Relaxed structures from a DFT study of interstitial C near the interface of SiO2 on the polar faces of 4H-SiC

They can include metastable forms and reference structures, such as a clean host or a free molecule. Learned potentials proposed many of the starting structures, and made any amorphous part.

A periodic cell (C183H16O126Si240, charge -1, net moment 1 μB), relaxed in HSE06:
565
Lattice="10.6704 11.089 0 -11.524 11.089 0 -0.8096 0.6209 25.9901" pbc="T T T"
C 4.093 4.669 0.541
C 3.644 15.715 0.513
C -7.914 7.635 0.637
C 0.951 5.295 0.72
C -4.938 6.86 0.714
C 6.235 6.866 0.675
C 3.127 7.604 0.668
C -2.824 9.035 0.717
C 8.317 9.059 0.724
C -6.563 12.747 0.672
C 4.518 12.71 0.662
C 0.576 16.385 0.737
C 1.916 2.405 0.783
C -1.082 3.049 0.822
C -1.922 6.068 0.836
C -5.778 9.827 0.803
C 5.322 9.808 0.769
C 2.335 10.531 0.771
C -8.749 10.586 0.775
C -0.658 11.195 0.785
C 10.463 11.227 0.792
C -3.541 12.136 0.755
C 7.55 12.119 0.764
C 1.479 13.458 0.771
C -1.488 14.142 0.806
C -4.458 14.978 0.819
C 6.614 14.97 0.795
C -0.219 19.388 0.82
C 0.176 8.293 0.851
C -2.3 17.143 0.853
Si 2.764 5.828 1.192
Si -7.858 14.034 1.236
Si 3.215 13.977 1.243
Si 2.347 16.945 1.182
Si -6.209 8.095 1.343
Si 4.89 8.06 1.266
Si -4.053 10.335 1.292
Si 7.048 10.317 1.285
Si -5.764 16.227 1.286
Si 5.318 16.214 1.302
Si 0.616 3.581 1.398
Si -2.355 4.317 1.415
Si -0.225 6.582 1.449
Si -3.243 7.326 1.367
Si -9.179 8.84 1.35
Si 1.895 8.804 1.387
Si -1.115 9.501 1.401
Si 4.049 11.022 1.364
Si -7.037 11.073 1.373
Si 1.053 11.734 1.382
Si -10.029 11.778 1.401
Si -4.908 13.277 1.372
Si 6.18 13.254 1.365
Si 0.202 14.663 1.397
Si -2.768 15.404 1.428
Si -3.628 18.424 1.364
Si -1.509 20.61 1.393
Si -1.873 12.454 1.514
Si 9.221 12.453 1.525
Si -0.62 17.676 1.451
C 2.341 16.935 3.134
C 2.746 5.837 3.15
C -3.218 7.322 3.249
C -6.209 8.076 3.227
C 4.889 8.061 3.186
C -9.176 8.814 3.241
C -4.053 10.317 3.21
C 7.043 10.307 3.203
C 4.047 11.027 3.245
C -7.888 13.994 3.182
C 3.206 13.983 3.171
C -5.774 16.21 3.206
C 5.31 16.199 3.204
C -3.623 18.413 3.246
C 0.628 3.609 3.28
C -2.356 4.355 3.284
C -0.219 6.568 3.305
C 1.907 8.803 3.266
C -1.095 9.524 3.281
C -7.046 11.045 3.256
C -10.036 11.766 3.28
C 1.055 11.752 3.267
C -1.907 12.478 3.349
C -4.912 13.243 3.26
C 6.176 13.236 3.25
C 0.209 14.697 3.275
C -2.769 15.442 3.295
C -0.626 17.664 3.304
C -1.503 20.618 3.274
C 9.186 12.475 3.356
Si 2.353 4.124 3.835
Si 4.457 6.338 3.814
Si -4.498 8.577 3.846
Si 6.596 8.563 3.827
Si -6.2 14.487 3.847
Si 4.893 14.474 3.848
Si 1.929 15.215 3.826
Si 4.034 17.433 3.829
Si 0.224 1.898 3.933
Si -0.644 4.842 3.903
Si -3.653 5.596 3.863
Si 1.501 7.066 3.865
Si -1.51 7.804 3.898
Si -7.477 9.317 3.87
Si 3.621 9.294 3.859
Si 0.625 10.025 3.893
Si 8.735 10.747 3.907
Si -2.363 10.754 3.913
Si -5.341 11.525 3.874
Si 5.753 11.511 3.866
Si -8.32 12.281 3.867
Si 2.77 12.261 3.858
Si -0.201 12.982 3.926
Si -3.213 13.722 3.907
Si 7.879 13.719 3.902
Si -1.062 15.934 3.902
Si -4.073 16.687 3.861
Si 1.089 18.168 3.857
Si -1.923 18.898 3.895
Si 0.21 21.124 3.889
C 2.349 4.124 5.747
C 4.459 6.345 5.728
C -4.501 8.568 5.744
C 6.594 8.563 5.733
C 4.893 14.469 5.749
C 1.927 15.215 5.738
C 4.035 17.434 5.733
C 0.208 1.897 5.806
C -0.649 4.848 5.781
C -3.65 5.596 5.754
C 1.496 7.072 5.76
C -1.508 7.807 5.78
C -7.481 9.308 5.766
C 3.617 9.3 5.759
C 0.626 10.031 5.786
C -2.367 10.757 5.792
C 8.73 10.752 5.787
C -5.346 11.508 5.766
C 5.749 11.504 5.758
C -8.33 12.265 5.771
C 2.765 12.26 5.762
C -0.216 12.987 5.801
C -3.217 13.721 5.785
C 7.875 13.719 5.781
C -6.201 14.473 5.753
C -1.068 15.94 5.78
C -4.071 16.688 5.754
C 1.079 18.166 5.753
C -1.928 18.899 5.777
C 0.205 21.122 5.783
Si 0.648 3.629 6.386
Si -2.364 4.36 6.376
Si 2.77 5.843 6.383
Si -0.211 6.577 6.376
Si -3.228 7.329 6.366
Si -6.206 8.069 6.373
Si 4.891 8.064 6.368
Si -9.18 8.801 6.392
Si 1.915 8.796 6.388
Si -1.081 9.532 6.404
Si -4.076 10.28 6.402
Si 7.02 10.273 6.394
Si -7.052 11.03 6.395
Si 4.044 11.022 6.388
Si -10.032 11.76 6.408
Si 1.063 11.757 6.406
Si -1.937 12.485 6.391
Si 9.159 12.482 6.388
Si -4.931 13.23 6.382
Si 6.164 13.224 6.379
Si -7.901 13.984 6.391
Si 3.194 13.98 6.386
Si 0.224 14.718 6.382
Si -2.787 15.453 6.375
Si -5.787 16.204 6.359
Si 5.308 16.2 6.362
Si 2.345 16.934 6.383
Si -0.632 17.67 6.373
Si -3.652 18.418 6.36
Si -1.504 20.622 6.401
C -3.233 7.334 8.241
C -5.793 16.204 8.244
C 5.302 16.201 8.245
C -0.633 17.673 8.248
C -3.657 18.425 8.238
C 0.648 3.629 8.264
C -2.364 4.358 8.254
C 2.764 5.843 8.283
C -0.209 6.582 8.251
C -6.207 8.066 8.268
C 4.891 8.065 8.265
C -9.185 8.799 8.282
C 1.912 8.798 8.28
C -1.083 9.536 8.287
C -4.079 10.282 8.293
C 7.017 10.28 8.287
C -7.058 11.023 8.292
C 4.038 11.02 8.286
C -10.04 11.761 8.297
C 1.057 11.76 8.295
C -1.941 12.481 8.262
C 9.153 12.48 8.26
C -4.938 13.218 8.265
C 6.157 13.215 8.261
C -7.905 13.976 8.29
C 3.191 13.974 8.286
C 0.224 14.718 8.26
C -2.787 15.449 8.254
C 2.337 16.932 8.281
C -1.507 20.626 8.286
Si -1.054 3.106 8.849
Si -1.932 6.116 8.825
Si -1.479 14.196 8.848
Si -4.529 14.95 8.835
Si 6.567 14.946 8.835
Si -2.357 17.207 8.823
Si 1.057 5.347 8.91
Si -4.931 6.832 8.888
Si -7.905 7.567 8.915
Si 3.193 7.567 8.914
Si 0.202 8.301 8.9
Si -2.798 9.047 8.904
Si -5.785 9.786 8.923
Si 5.311 9.783 8.919
Si -8.761 10.525 8.916
Si 2.335 10.523 8.914
Si -11.757 11.268 8.908
Si -0.66 11.267 8.908
Si -3.646 12.01 8.917
Si 7.45 12.007 8.915
Si -6.637 12.743 8.942
Si 4.458 12.74 8.938
Si -9.609 13.492 8.925
Si 1.487 13.491 8.924
Si -7.485 15.699 8.917
Si 3.61 15.697 8.916
Si 0.63 16.436 8.91
Si -5.356 17.922 8.886
Si -0.224 19.392 8.901
Si -3.224 20.137 8.902
C -1.045 3.093 10.708
C -1.936 6.12 10.672
C -1.471 14.183 10.708
C -4.541 14.938 10.685
C 6.554 14.935 10.685
C -2.361 17.211 10.67
C 1.052 5.343 10.818
C -4.933 6.83 10.784
C -7.905 7.568 10.819
C 3.194 7.569 10.819
C 0.194 8.295 10.79
C -2.803 9.046 10.797
C -5.789 9.785 10.826
C 5.308 9.784 10.824
C -8.769 10.525 10.804
C 2.326 10.524 10.801
C -11.765 11.275 10.799
C -0.668 11.275 10.798
C -3.646 12.014 10.826
C 7.451 12.012 10.824
C -9.615 13.499 10.829
C 1.481 13.499 10.829
C -7.485 15.699 10.823
C 3.611 15.697 10.822
C 0.625 16.432 10.818
C -5.358 17.921 10.784
C -0.233 19.385 10.79
C -3.228 20.135 10.796
C -6.643 12.74 10.87
C 4.452 12.738 10.867
Si -2.366 4.354 11.088
Si -2.792 15.445 11.088
Si -5.327 5.092 11.385
Si 2.764 5.845 11.448
Si -0.259 6.561 11.393
Si -3.217 7.299 11.384
Si -9.201 8.801 11.415
Si 1.896 8.799 11.415
Si -1.085 9.543 11.391
Si -4.079 10.282 11.437
Si 7.018 10.28 11.436
Si -10.052 11.766 11.405
Si 1.044 11.764 11.404
Si -4.919 13.255 11.45
Si 6.177 13.252 11.449
Si -5.753 16.183 11.386
Si 2.336 16.932 11.449
Si -0.685 17.651 11.393
Si -3.642 18.389 11.384
Si -1.511 20.632 11.392
Si -1.512 1.426 11.451
Si 0.602 3.622 11.451
Si -6.198 8.061 11.46
Si 4.9 8.061 11.461
Si -7.076 10.999 11.479
Si 4.019 10.997 11.476
Si -1.937 12.516 11.45
Si -7.923 13.991 11.498
Si 3.172 13.99 11.498
Si 0.176 14.711 11.453
C -2.364 4.336 12.811
C -2.788 15.427 12.811
C -5.284 5.08 13.265
C 2.78 5.859 13.349
C -0.291 6.53 13.293
C -3.202 7.268 13.277
C -9.225 8.797 13.288
C 1.873 8.795 13.289
C -1.086 9.557 13.258
C -4.084 10.282 13.324
C 7.014 10.279 13.324
C -10.052 11.767 13.26
C 1.044 11.766 13.26
C -5.71 16.172 13.267
C -0.716 17.62 13.293
C -3.626 18.357 13.278
C -1.512 20.646 13.261
C -1.52 1.451 13.426
C 0.558 3.625 13.398
C -6.185 8.055 13.4
C 4.914 8.054 13.402
C -7.083 10.981 13.402
C 4.01 10.977 13.396
C -1.946 12.542 13.424
C -4.907 13.269 13.382
C 6.188 13.264 13.382
C 0.131 14.713 13.403
C 2.352 16.947 13.351
C -7.946 14.011 13.458
C 3.149 14.009 13.461
Si -0.908 4.791 13.837
Si -3.464 5.435 13.786
Si -1.507 7.814 13.839
Si -1.334 15.881 13.839
Si -3.889 16.525 13.787
Si -1.933 18.903 13.842
Si -2.747 2.88 13.87
Si -6.55 6.298 13.913
Si 4.548 6.297 13.917
Si 1.416 7.07 13.887
Si -4.441 8.527 13.949
Si -10.485 10.047 13.879
Si 0.611 10.044 13.877
Si -2.374 10.776 13.92
Si 8.723 10.773 13.925
Si -3.172 13.971 13.869
Si 0.989 18.161 13.887
Si 0.219 1.874 13.985
Si 2.239 4.197 14.026
Si 6.658 8.525 13.953
Si -7.549 9.216 14.029
Si 3.548 9.212 14.033
Si -5.362 11.522 13.966
Si 5.731 11.514 13.959
Si -8.369 12.237 13.959
Si 2.726 12.234 13.96
Si -0.208 12.961 13.987
Si -6.181 14.506 13.959
Si 4.915 14.503 13.956
Si 1.81 15.286 14.034
C -2.381 4.406 15.126
C -2.807 15.496 15.127
H 1.256 7.142 15.334
H 0.828 18.234 15.333
O -6.324 6.163 15.542
O 4.773 6.161 15.546
O -1.57 7.946 15.468
O -10.438 10.217 15.523
O 0.658 10.21 15.521
O -2.371 10.514 15.549
O -1.992 19.032 15.472
O 0.419 1.662 15.645
O 1.971 4.489 15.634
O -4.12 8.563 15.578
O 6.983 8.557 15.583
O -7.788 8.94 15.645
O 8.726 10.508 15.554
O -5.481 11.544 15.582
O 5.595 11.508 15.572
O -8.583 12.116 15.588
O 2.51 12.111 15.589
O -0.012 12.743 15.647
O -6.026 14.723 15.589
O 5.071 14.72 15.585
O 1.538 15.581 15.646
O 3.314 8.93 15.65
Si -2.625 9.005 16.11
Si -3.048 20.088 16.12
H -2.398 4.446 16.211
Si -10.009 11.635 16.214
Si 1.085 11.627 16.215
H -2.824 15.536 16.212
Si -6.37 16.003 16.519
Si 4.73 16.003 16.508
H -0.73 1.79 17.06
Si 2.362 5.128 17.077
O 2.415 6.744 17.083
Si 3.048 8.239 17.111
Si -8.058 8.254 17.105
Si 5.748 11.825 17.133
Si -5.349 11.86 17.147
H -1.16 12.854 17.078
Si 1.944 16.229 17.083
O 1.99 17.843 17.08
O 6.983 12.846 17.282
O -4.112 12.876 17.329
O -7.683 15.654 17.391
O 3.42 15.657 17.386
O -4.87 5.283 17.649
O -2.383 8.951 17.677
O 4.422 12.55 17.73
O -6.682 12.585 17.73
O -5.295 16.371 17.659
O -2.799 20.029 17.688
O -6.614 8.207 17.808
O 4.494 8.185 17.814
O -9.895 11.498 17.815
O 1.193 11.483 17.815
O -1.121 1.555 17.91
O -5.09 10.428 17.869
O 6.018 10.401 17.862
O -1.544 12.637 17.936
O -9.063 9.101 18.048
O 2.042 9.089 18.051
O 1.438 4.565 18.272
O 1.05 15.689 18.316
Si 8.13 13.228 18.352
Si -2.948 13.255 18.383
O -2.472 3.761 18.482
O -2.835 14.875 18.503
Si -5.569 9.09 18.648
O -2.222 6.471 18.657
Si 5.537 9.072 18.656
O -2.616 17.565 18.703
Si -2.766 7.98 18.903
Si -9.646 10.323 18.935
Si 1.439 10.306 18.934
Si -3.166 19.073 18.933
O -4.373 8.075 19.015
O -4.775 19.17 19.048
Si -7.035 13.328 19.134
Si 4.081 13.301 19.129
Si -5.279 5.037 19.239
O -8.597 13.709 19.27
O 2.522 13.697 19.255
Si -5.69 16.138 19.255
Si -2.475 5.068 19.441
O -6.107 14.594 19.419
O 5.008 14.571 19.401
Si -2.865 16.162 19.487
Si 1.788 3.707 19.619
O 0.03 9.998 19.648
Si 1.429 14.81 19.64
O 7.7 12.492 19.727
H -6.729 17.049 19.725
H 4.336 17.019 19.706
O -0.383 21.106 19.651
O -3.377 12.569 19.781
O -6.257 9.571 20.013
O 4.835 9.564 20.009
O 0.435 2.974 20.127
O -3.936 5.238 20.116
O -4.34 16.313 20.13
O -2.116 8.586 20.228
O 2.471 10.647 20.154
O -8.611 10.655 20.155
O 0.073 14.113 20.177
O 4.482 12.249 20.273
O -6.611 12.268 20.264
O -2.491 19.667 20.257
O -1.37 4.844 20.578
Si -7.066 10.787 20.682
Si 4.014 10.767 20.683
O -1.775 15.942 20.65
O 2.274 4.687 20.824
Si -1.066 9.668 20.792
Si -1.454 20.767 20.811
O 1.992 15.753 20.86
Si -0.608 3.571 21.231
Si 8.19 12.216 21.237
O -1.888 10.971 21.282
O 9.218 10.964 21.287
Si -2.871 12.259 21.278
Si -0.962 14.695 21.293
O -1.661 2.449 21.683
O -1.985 13.542 21.735
O 0.635 17.798 21.769
O 1.005 6.677 21.951
O -0.352 8.952 22.044
O -0.685 20.097 22.068
Si 1.552 5.161 22.215
O -6.602 10.734 22.231
O 4.454 10.711 22.237
O -4.19 12.042 22.204
O 6.878 11.973 22.161
Si 1.227 16.341 22.171
O 0.269 4.164 22.446
O -0.019 15.316 22.476
Si -0.01 7.586 22.814
Si -0.224 18.733 22.775
Si 5.617 11.484 23.074
Si -5.492 11.581 23.081
O -1.328 6.692 23.156
O -1.521 17.871 23.252
O 2.436 5.077 23.513
O 2.117 16.581 23.5
O -6.285 12.743 23.831
O 4.872 12.646 23.891
O 4.495 8.186 24.016
O 0.736 19.052 24.042
C 3.424 7.314 24.146
O -2.615 15.509 24.1
O -2.386 4.446 24.163
O 0.625 7.986 24.249
O 3.636 14.747 24.237
O -1.3 2.088 24.345
O -6.026 5.98 24.33
O -7.161 8.182 24.281
O -4.441 8.27 24.298
O 6.206 10.569 24.255
O -4.942 10.684 24.3
O -1.733 13.102 24.345
O -4.467 19.311 24.322
O 2.326 9.918 24.35
O -8.678 10.158 24.364
O -2.391 10.381 24.36
O 0.022 11.218 24.362
O -11.03 11.334 24.352
O 2.289 12.517 24.36
O -8.835 12.752 24.393
O -7.263 14.957 24.375
O -6.048 16.97 24.362
O -2.737 21.551 24.362
Si 3.757 5.451 24.51
Si -1.599 5.848 24.499
Si -1.877 16.921 24.504
Si 3.25 16.24 24.614
Si 5.716 7.409 24.788
Si -5.782 7.51 24.836
Si 2.115 8.357 24.782
Si -8.643 8.599 24.779
Si -3.799 9.696 24.849
Si 3.678 13.248 24.77
Si -7.398 13.447 24.763
Si 7.427 9.714 24.854
Si 1.536 11.2 24.909
Si -9.529 11.398 24.922
Si -1.441 11.609 24.913
Si 9.703 11.698 24.919
Si -2.307 3.115 25.095
Si -2.697 14.194 25.071
O -0.183 5.627 25.307
O -0.457 16.742 25.312
O -2.594 6.769 25.392
O -4.043 13.217 25.368
O 7.053 13.185 25.379
O -2.927 17.731 25.42
H 1.028 3.042 25.678
H -4.826 4.494 25.691
H -0.646 8.868 25.749
H 4.488 10.436 25.665
H -6.615 10.468 25.701
H 0.587 14.085 25.666
H -5.257 15.594 25.714
H -1.051 19.967 25.716
